Relaxed structures from a DFT study of interstitial H at the coincidence interface of RuAl(110) with Si-terminated 3C-SiC(111)

They can include metastable forms and reference structures, such as a clean host or a free molecule. Learned potentials proposed many of the starting structures, and made any amorphous part.

A periodic cell (Al78C80HRu78Si80), relaxed in r2SCAN with the first 66 atoms held:
317
Lattice="-8.9482 8.4365 0 -5.9655 -12.6547 0 -0.5415 -0.1772 22.9711" pbc="T T T"
Si -8.289 -10.577 20.204
Si -5.266 -9.76 20.234
Si -10.53 -8.459 20.198
Si -4.512 -6.818 20.2
Si -12.781 -6.377 20.186
Si -9.772 -5.571 20.23
Si -6.78 -4.674 20.187
Si -14.988 -4.277 20.176
Si -3.815 -3.89 20.176
Si -11.979 -3.455 20.225
Si -9.026 -2.583 20.207
Si -6.049 -1.75 20.206
Si -3.044 -0.958 20.249
Si -11.249 -0.465 20.199
Si -8.294 0.38 20.213
Si -5.274 1.254 20.211
Si -10.504 2.497 20.154
Si -7.533 3.328 20.23
Si -9.776 5.386 20.202
Si -7.515 -7.658 20.253
C -7.003 -9.369 20.807
C -9.242 -7.257 20.842
C -3.278 -5.556 20.793
C -11.516 -5.171 20.834
C -8.513 -4.281 20.769
C -5.529 -3.414 20.829
C -2.553 -2.675 20.818
C -10.742 -2.168 20.755
C -12.961 -0.067 20.777
C -10.011 0.809 20.804
C -7.011 1.589 20.839
C -9.258 3.713 20.79
C -6.299 4.602 20.774
C -8.579 6.693 20.828
C -6.235 -6.356 20.936
C -13.73 -3.068 20.883
C -7.768 -1.312 20.882
C -4.812 -0.457 20.858
C -1.851 0.372 20.894
C -4.04 2.533 20.858
Ru -6.372 -0.106 22.499
Ru -6.388 -4.475 22.636
Ru -15.377 -4.432 22.608
Ru -3.488 -0.151 22.619
Ru -9.481 -8.559 22.699
Ru -6.478 -8.618 22.744
Ru -3.326 -4.41 22.695
Ru -9.369 -4.341 22.678
Ru -9.439 -0.077 22.74
Al -11.008 1.851 22.734
Al -10.937 -6.439 22.801
Ru -12.351 -4.352 22.76
Al -4.968 -2.362 22.795
Al -2.024 -2.256 22.817
Al -10.909 -2.214 22.808
Al -7.884 -2.237 22.832
Al -7.847 1.945 22.787
Ru -6.439 4.141 22.818
Al -7.944 6.161 22.79
Al -7.885 -10.7 22.891
Al -7.975 -6.51 22.857
Al -4.991 -6.472 22.894
Al -13.923 -2.303 22.874
Ru -12.575 -0.149 22.872
Al -4.851 2.02 22.853
Ru -9.382 3.953 22.886
Al -7.363 -4.181 1.829
Al -4.384 -4.2 1.835
Ru -5.875 -2.081 1.834
Ru -8.893 2.185 1.822
Ru -8.88 6.324 1.834
Ru -5.9 -10.544 1.91
Al -10.316 -8.408 1.905
Al -7.409 -8.407 1.862
Ru -11.854 -6.301 1.895
Ru -8.892 -6.268 1.888
Ru -5.912 -6.299 1.929
Al -13.353 -4.2 1.899
Al -10.397 -4.168 1.909
Ru -11.866 -2.056 1.886
Ru -8.863 -2.083 1.859
Ru -2.928 -2.061 1.862
Al -10.323 0.023 1.905
Al -7.369 0.031 1.858
Al -4.415 0.022 1.85
Al -1.391 0.003 1.888
Ru -11.86 2.109 1.902
Ru -5.873 2.13 1.856
Ru -2.891 2.099 1.906
Al -4.47 -8.417 1.983
Al -10.447 4.258 1.953
Al -7.345 4.25 1.988
Al -7.367 -10.537 4.037
Ru -8.855 -8.418 3.986
Ru -5.911 -8.42 4.016
Al -10.363 -6.3 4.005
Al -7.386 -6.296 4.011
Al -4.396 -6.307 4.034
Ru -14.834 -4.207 3.994
Ru -11.867 -4.195 3.996
Ru -8.864 -4.18 3.966
Ru -5.878 -4.186 3.958
Ru -2.932 -4.194 4.001
Al -13.342 -2.081 4.025
Al -10.368 -2.073 3.992
Al -7.37 -2.073 3.982
Al -4.39 -2.077 3.996
Al -1.412 -2.09 3.997
Ru -11.848 0.037 4.012
Ru -8.863 0.043 3.976
Ru -5.885 0.026 3.959
Ru -2.899 0.013 3.986
Al -10.358 2.14 4.011
Al -7.393 2.14 3.99
Al -4.394 2.128 4.011
Ru -8.889 4.24 4.002
Ru -5.871 4.238 3.995
Al -7.396 6.341 3.993
Al -7.373 -4.181 6.049
Ru -5.863 -10.523 6.149
Al -10.357 -8.414 6.07
Al -7.361 -8.422 6.096
Al -4.388 -8.401 6.103
Ru -11.87 -6.295 6.098
Ru -8.854 -6.295 6.096
Ru -5.888 -6.302 6.14
Al -13.352 -4.187 6.104
Al -10.356 -4.185 6.053
Al -4.392 -4.196 6.109
Ru -11.845 -2.069 6.141
Ru -8.879 -2.07 6.089
Ru -5.869 -2.09 6.096
Ru -2.885 -2.094 6.141
Al -10.359 0.041 6.099
Al -7.373 0.032 6.077
Al -4.388 0.017 6.069
Al -1.397 0.017 6.109
Ru -5.893 2.133 6.107
Ru -2.898 2.113 6.121
Ru -11.844 2.154 6.149
Ru -8.878 2.15 6.145
Al -10.367 4.245 6.115
Al -7.384 4.239 6.07
Ru -8.868 6.343 6.143
Ru -8.853 -8.416 8.142
Al -10.342 -6.31 8.147
Ru -8.873 -4.192 8.132
Al -7.39 -2.077 8.126
Al -7.341 -10.541 8.196
Ru -5.858 -8.372 8.227
Ru -14.819 -4.231 8.24
Ru -11.82 -4.195 8.172
Ru -5.915 -4.229 8.187
Al -4.371 -2.12 8.236
Al -10.363 -2.042 8.237
Ru -5.847 0.006 8.16
Ru -2.905 -0.023 8.229
Ru -11.853 0.095 8.241
Ru -8.864 0.058 8.197
Al -7.356 2.139 8.243
Al -4.416 2.12 8.184
Ru -8.849 4.271 8.235
Ru -5.906 4.263 8.157
Al -7.398 -6.315 8.265
Al -4.396 -6.281 8.289
Ru -2.886 -4.18 8.271
Al -13.292 -2.07 8.273
Al -1.398 -2.091 8.33
Al -10.345 2.16 8.32
Al -7.366 6.374 8.289
Al -10.366 -8.478 10.102
Al -7.374 -8.452 10.15
Al -7.491 -4.195 10.175
Al -4.503 -4.196 10.155
Al -13.214 -4.126 10.192
Al -10.291 -4.071 10.195
Al -1.439 0.012 10.242
Al -10.375 0.085 10.236
Al -7.275 0.055 10.189
Al -10.244 4.215 10.227
Al -7.343 4.279 10.208
Ru -5.844 -10.531 10.342
Al -4.401 -8.429 10.279
Ru -5.957 -2.09 10.252
Ru -8.805 -2.042 10.301
Al -4.414 -0.045 10.273
Ru -2.837 2.09 10.268
Ru -11.76 -6.327 10.364
Ru -9.042 -6.289 10.357
Ru -5.793 2.116 10.37
Ru -11.786 -2.047 10.456
Ru -8.772 2.087 10.533
Ru -11.959 2.224 10.641
Ru -6.063 -6.279 10.813
Ru -8.794 6.539 10.792
Ru -2.882 -2.306 10.859
H -8.887 -9.266 11.249
Si -10.411 2.401 12.531
Si -8.359 -10.558 12.616
Si -5.382 -9.773 12.577
Si -4.515 -6.83 12.606
Si -12.75 -6.386 12.559
Si -9.763 -5.516 12.573
Si -15.025 -4.203 12.632
Si -3.864 -3.786 12.65
Si -12.011 -3.3 12.617
Si -9.054 -2.542 12.626
Si -6.082 -1.657 12.574
Si -11.331 -0.588 12.635
Si -5.382 1.327 12.636
Si -7.622 3.245 12.621
Si -10.624 -8.49 12.692
Si -7.603 -7.577 12.65
Si -6.799 -4.633 12.675
Si -3.137 -0.784 12.703
Si -8.349 0.477 12.658
Si -9.823 5.428 12.667
C -3.29 -5.512 13.135
C -6.296 -6.355 13.202
C -11.524 -5.065 13.196
C -2.601 -2.527 13.217
C -8.541 6.715 13.179
C -7.099 -9.289 13.268
C -9.336 -7.216 13.285
C -8.537 -4.245 13.282
C -5.568 -3.373 13.287
C -13.769 -2.991 13.303
C -7.805 -1.253 13.267
C -4.856 -0.39 13.29
C -13.057 -0.081 13.27
C -1.842 0.413 13.294
C -10.092 0.737 13.309
C -9.332 3.755 13.298
C -6.383 4.58 13.28
C -10.744 -2.175 13.405
C -7.085 1.647 13.398
C -4.098 2.512 13.362
Si -3.308 -5.542 15.106
Si -11.529 -5.094 15.123
Si -8.551 6.702 15.138
Si -7.075 -9.303 15.16
Si -9.305 -7.214 15.18
Si -6.296 -6.373 15.153
Si -8.544 -4.25 15.167
Si -5.57 -3.395 15.166
Si -13.774 -2.989 15.173
Si -2.606 -2.551 15.162
Si -10.771 -2.159 15.231
Si -7.806 -1.281 15.166
Si -4.838 -0.42 15.177
Si -13.035 -0.062 15.157
Si -1.842 0.404 15.18
Si -10.056 0.774 15.178
Si -7.068 1.654 15.229
Si -4.084 2.507 15.215
Si -9.314 3.75 15.17
Si -6.338 4.592 15.167
C -5.046 -5.109 15.735
C -6.559 -10.997 15.796
C -8.79 -8.89 15.829
C -5.811 -8.059 15.788
C -11.045 -6.787 15.773
C -8.032 -5.953 15.775
C -13.275 -4.696 15.761
C -10.277 -3.863 15.818
C -7.294 -2.985 15.792
C -4.323 -2.129 15.783
C -12.522 -1.741 15.812
C -1.339 -1.31 15.764
C -9.527 -0.892 15.83
C -6.557 -0.037 15.835
C -3.57 0.806 15.825
C -11.791 1.215 15.767
C -8.818 2.061 15.806
C -5.819 2.92 15.832
C -11.053 4.182 15.75
C -8.068 5.016 15.782
Si -6.552 -10.999 17.684
Si -8.783 -8.887 17.711
Si -5.798 -8.067 17.695
Si -11.035 -6.793 17.674
Si -8.03 -5.959 17.686
Si -5.048 -5.118 17.651
Si -13.265 -4.692 17.665
Si -10.274 -3.856 17.704
Si -7.291 -2.993 17.681
Si -4.316 -2.15 17.684
Si -12.51 -1.739 17.695
Si -1.335 -1.322 17.681
Si -9.525 -0.887 17.697
Si -6.55 -0.035 17.711
Si -3.565 0.804 17.707
Si -11.775 1.209 17.665
Si -8.793 2.057 17.686
Si -5.805 2.923 17.701
Si -11.04 4.169 17.66
Si -8.053 5.005 17.681
C -8.281 -10.594 18.324
C -5.291 -9.768 18.321
C -10.521 -8.472 18.304
C -7.515 -7.633 18.34
C -4.555 -6.799 18.299
C -12.78 -6.379 18.292
C -9.771 -5.552 18.32
C -6.775 -4.696 18.286
C -15.009 -4.265 18.29
C -3.82 -3.848 18.276
C -12.02 -3.443 18.312
C -9.012 -2.583 18.314
C -6.042 -1.732 18.321
C -3.068 -0.899 18.336
C -11.259 -0.472 18.291
C -8.282 0.37 18.325
C -5.291 1.231 18.329
C -10.531 2.475 18.273
C -7.541 3.31 18.316
C -9.786 5.422 18.292

A periodic cell (Al78C80HRu78Si80), relaxed in r2SCAN with the first 66 atoms held:
317
Lattice="-8.9482 8.4365 0 -5.9655 -12.6547 0 -0.5415 -0.1772 22.9711" pbc="T T T"
Si -8.289 -10.577 20.204
Si -5.266 -9.76 20.234
Si -10.53 -8.459 20.198
Si -4.512 -6.818 20.2
Si -12.781 -6.377 20.186
Si -9.772 -5.571 20.23
Si -6.78 -4.674 20.187
Si -14.988 -4.277 20.176
Si -3.815 -3.89 20.176
Si -11.979 -3.455 20.225
Si -9.026 -2.583 20.207
Si -6.049 -1.75 20.206
Si -3.044 -0.958 20.249
Si -11.249 -0.465 20.199
Si -8.294 0.38 20.213
Si -5.274 1.254 20.211
Si -10.504 2.497 20.154
Si -7.533 3.328 20.23
Si -9.776 5.386 20.202
Si -7.515 -7.658 20.253
C -7.003 -9.369 20.807
C -9.242 -7.257 20.842
C -3.278 -5.556 20.793
C -11.516 -5.171 20.834
C -8.513 -4.281 20.769
C -5.529 -3.414 20.829
C -2.553 -2.675 20.818
C -10.742 -2.168 20.755
C -12.961 -0.067 20.777
C -10.011 0.809 20.804
C -7.011 1.589 20.839
C -9.258 3.713 20.79
C -6.299 4.602 20.774
C -8.579 6.693 20.828
C -6.235 -6.356 20.936
C -13.73 -3.068 20.883
C -7.768 -1.312 20.882
C -4.812 -0.457 20.858
C -1.851 0.372 20.894
C -4.04 2.533 20.858
Ru -6.372 -0.106 22.499
Ru -6.388 -4.475 22.636
Ru -15.377 -4.432 22.608
Ru -3.488 -0.151 22.619
Ru -9.481 -8.559 22.699
Ru -6.478 -8.618 22.744
Ru -3.326 -4.41 22.695
Ru -9.369 -4.341 22.678
Ru -9.439 -0.077 22.74
Al -11.008 1.851 22.734
Al -10.937 -6.439 22.801
Ru -12.351 -4.352 22.76
Al -4.968 -2.362 22.795
Al -2.024 -2.256 22.817
Al -10.909 -2.214 22.808
Al -7.884 -2.237 22.832
Al -7.847 1.945 22.787
Ru -6.439 4.141 22.818
Al -7.944 6.161 22.79
Al -7.885 -10.7 22.891
Al -7.975 -6.51 22.857
Al -4.991 -6.472 22.894
Al -13.923 -2.303 22.874
Ru -12.575 -0.149 22.872
Al -4.851 2.02 22.853
Ru -9.382 3.953 22.886
Al -7.373 -4.189 1.83
Al -4.392 -4.208 1.835
Ru -5.882 -2.091 1.837
Ru -8.903 2.175 1.821
Ru -8.889 6.316 1.835
Ru -5.908 -10.552 1.909
Al -10.324 -8.416 1.905
Al -7.417 -8.414 1.862
Ru -11.863 -6.309 1.895
Ru -8.9 -6.276 1.888
Ru -5.919 -6.307 1.928
Al -13.365 -4.207 1.897
Al -10.405 -4.174 1.909
Ru -11.874 -2.063 1.889
Ru -8.87 -2.09 1.859
Ru -2.937 -2.068 1.864
Al -10.333 0.015 1.905
Al -7.377 0.024 1.86
Al -4.425 0.015 1.85
Al -1.404 -0.003 1.889
Ru -11.87 2.099 1.903
Ru -5.881 2.122 1.854
Ru -2.899 2.093 1.907
Al -4.481 -8.426 1.983
Al -10.458 4.249 1.953
Al -7.355 4.242 1.987
Al -7.38 -10.554 4.032
Ru -8.871 -8.438 3.987
Ru -5.93 -8.435 4.021
Al -10.381 -6.317 4.005
Al -7.401 -6.311 4.008
Al -4.416 -6.323 4.037
Ru -14.855 -4.223 3.994
Ru -11.887 -4.21 3.992
Ru -8.882 -4.201 3.967
Ru -5.893 -4.198 3.959
Ru -2.953 -4.207 4.004
Al -13.37 -2.097 4.028
Al -10.383 -2.089 3.994
Al -7.39 -2.091 3.985
Al -4.405 -2.092 4.008
Al -1.437 -2.104 4.001
Ru -11.87 0.02 4.014
Ru -8.882 0.026 3.976
Ru -5.903 0.008 3.961
Ru -2.922 0.001 3.991
Al -10.378 2.125 4.011
Al -7.416 2.125 3.975
Al -4.414 2.112 4.005
Ru -8.909 4.228 3.998
Ru -5.888 4.223 3.995
Al -7.414 6.327 3.993
Al -10.385 -4.212 6.042
Al -7.392 -4.207 6.049
Al -7.392 -8.451 6.111
Al -10.38 -8.443 6.074
Al -4.425 -8.425 6.114
Ru -11.895 -6.32 6.097
Ru -8.874 -6.336 6.094
Ru -5.918 -6.33 6.144
Al -13.386 -4.21 6.099
Al -4.42 -4.216 6.114
Ru -11.881 -2.09 6.131
Ru -8.902 -2.096 6.092
Ru -5.901 -2.114 6.107
Al -10.386 0.019 6.097
Al -7.399 0.004 6.075
Al -4.419 -0.009 6.082
Al -1.432 -0.007 6.115
Ru -8.903 2.13 6.135
Ru -5.933 2.107 6.085
Ru -2.918 2.085 6.111
Al -10.393 4.225 6.111
Al -7.413 4.222 6.063
Ru -8.9 6.325 6.142
Ru -5.904 -10.547 6.163
Ru -2.911 -2.111 6.158
Ru -11.873 2.133 6.151
Al -10.367 -6.347 8.148
Ru -8.908 -4.236 8.115
Al -4.457 2.095 8.114
Ru -5.944 4.234 8.149
Al -7.41 -10.571 8.249
Ru -8.893 -8.462 8.165
Ru -5.944 -4.269 8.198
Ru -14.868 -4.246 8.24
Ru -11.861 -4.22 8.155
Al -4.415 -2.153 8.246
Al -10.418 -2.079 8.2
Al -7.417 -2.12 8.155
Ru -8.893 0.033 8.185
Ru -5.9 -0.029 8.173
Ru -2.95 -0.048 8.248
Ru -11.894 0.07 8.236
Al -7.392 2.11 8.236
Ru -8.878 4.248 8.228
Ru -5.913 -8.407 8.253
Al -7.432 -6.357 8.28
Al -4.431 -6.316 8.293
Ru -2.91 -4.209 8.269
Al -13.344 -2.093 8.273
Al -1.43 -2.11 8.341
Al -10.365 2.134 8.312
Al -7.41 6.354 8.28
Al -10.428 -8.462 10.103
Al -7.453 -8.53 10.199
Al -7.54 -4.243 10.171
Al -4.499 -4.241 10.156
Al -13.258 -4.147 10.181
Al -10.348 -4.147 10.17
Ru -8.918 -2.124 10.249
Al -7.358 -0.037 10.219
Al -10.399 0.065 10.204
Al -10.27 4.198 10.224
Al -7.367 4.253 10.2
Al -4.444 -8.461 10.278
Ru -11.819 -6.33 10.341
Ru -5.976 -2.159 10.29
Al -4.474 -0.157 10.288
Al -1.496 0.024 10.258
Ru -5.767 2.048 10.322
Ru -3.023 2.072 10.345
Ru -5.899 -10.571 10.377
Ru -9.059 -6.348 10.385
Ru -11.841 -2.089 10.43
Ru -8.77 2.083 10.535
Ru -11.959 2.167 10.63
Ru -6.081 -6.303 10.815
Ru -8.824 6.52 10.769
Ru -2.896 -2.308 10.853
H -9.253 -1.002 11.35
Si -10.389 2.412 12.526
Si -8.287 -10.531 12.597
Si -5.36 -9.767 12.586
Si -4.504 -6.819 12.602
Si -12.73 -6.372 12.556
Si -9.741 -5.494 12.582
Si -15.001 -4.182 12.618
Si -3.847 -3.771 12.649
Si -11.991 -3.288 12.608
Si -8.998 -2.506 12.622
Si -6.06 -1.636 12.596
Si -11.328 -0.557 12.643
Si -5.345 1.339 12.625
Si -7.6 3.262 12.621
Si -10.556 -8.467 12.674
Si -7.584 -7.568 12.652
Si -6.776 -4.616 12.671
Si -3.112 -0.767 12.702
Si -8.304 0.516 12.682
Si -9.805 5.438 12.666
C -3.272 -5.501 13.126
C -6.277 -6.341 13.199
C -11.504 -5.05 13.196
C -2.581 -2.512 13.215
C -8.52 6.729 13.168
C -7.067 -9.266 13.284
C -9.305 -7.19 13.297
C -8.511 -4.224 13.279
C -5.547 -3.36 13.291
C -13.742 -2.981 13.31
C -7.769 -1.227 13.303
C -4.829 -0.372 13.297
C -13.044 -0.065 13.277
C -1.813 0.431 13.289
C -10.067 0.752 13.311
C -4.055 2.529 13.334
C -9.311 3.767 13.298
C -6.339 4.59 13.253
C -10.715 -2.154 13.38
C -7.041 1.677 13.405
Si -3.293 -5.534 15.103
Si -11.513 -5.082 15.122
Si -8.535 6.712 15.131
Si -7.055 -9.291 15.171
Si -9.286 -7.197 15.186
Si -6.282 -6.363 15.152
Si -8.525 -4.235 15.165
Si -5.554 -3.385 15.17
Si -13.754 -2.981 15.176
Si -2.592 -2.543 15.161
Si -10.75 -2.145 15.214
Si -7.778 -1.263 15.179
Si -4.819 -0.408 15.181
Si -13.02 -0.052 15.162
Si -1.822 0.414 15.177
Si -10.036 0.783 15.18
Si -7.04 1.67 15.233
Si -4.054 2.519 15.206
Si -9.296 3.758 15.168
Si -6.311 4.601 15.153
C -5.031 -5.101 15.734
C -11.038 4.19 15.748
C -6.541 -10.988 15.797
C -8.771 -8.877 15.83
C -5.795 -8.047 15.794
C -11.029 -6.776 15.771
C -8.015 -5.939 15.778
C -13.26 -4.688 15.761
C -10.261 -3.849 15.812
C -7.277 -2.975 15.798
C -4.307 -2.119 15.785
C -12.502 -1.732 15.809
C -1.324 -1.302 15.76
C -9.508 -0.883 15.831
C -6.534 -0.02 15.846
C -3.548 0.818 15.822
C -11.774 1.224 15.767
C -8.797 2.07 15.805
C -5.79 2.934 15.827
C -8.046 5.024 15.771
Si -6.541 -10.993 17.685
Si -8.773 -8.881 17.713
Si -5.788 -8.06 17.698
Si -11.026 -6.786 17.673
Si -8.02 -5.952 17.687
Si -5.038 -5.113 17.651
Si -13.256 -4.687 17.665
Si -10.265 -3.848 17.701
Si -7.281 -2.987 17.684
Si -4.306 -2.144 17.685
Si -12.498 -1.733 17.693
Si -1.325 -1.317 17.679
Si -9.516 -0.882 17.696
Si -6.537 -0.026 17.715
Si -3.553 0.811 17.706
Si -11.765 1.215 17.665
Si -8.781 2.062 17.685
Si -5.789 2.931 17.699
Si -11.03 4.174 17.658
Si -8.04 5.01 17.675
C -8.271 -10.588 18.324
C -5.281 -9.763 18.32
C -10.51 -8.464 18.305
C -7.506 -7.627 18.341
C -4.545 -6.793 18.3
C -12.771 -6.374 18.292
C -9.763 -5.545 18.318
C -6.765 -4.691 18.288
C -15.001 -4.261 18.29
C -3.811 -3.843 18.276
C -12.012 -3.439 18.311
C -9.004 -2.578 18.315
C -6.032 -1.726 18.323
C -3.059 -0.893 18.335
C -11.25 -0.467 18.292
C -8.272 0.375 18.325
C -5.279 1.239 18.33
C -10.521 2.48 18.272
C -7.528 3.315 18.312
C -9.776 5.426 18.288
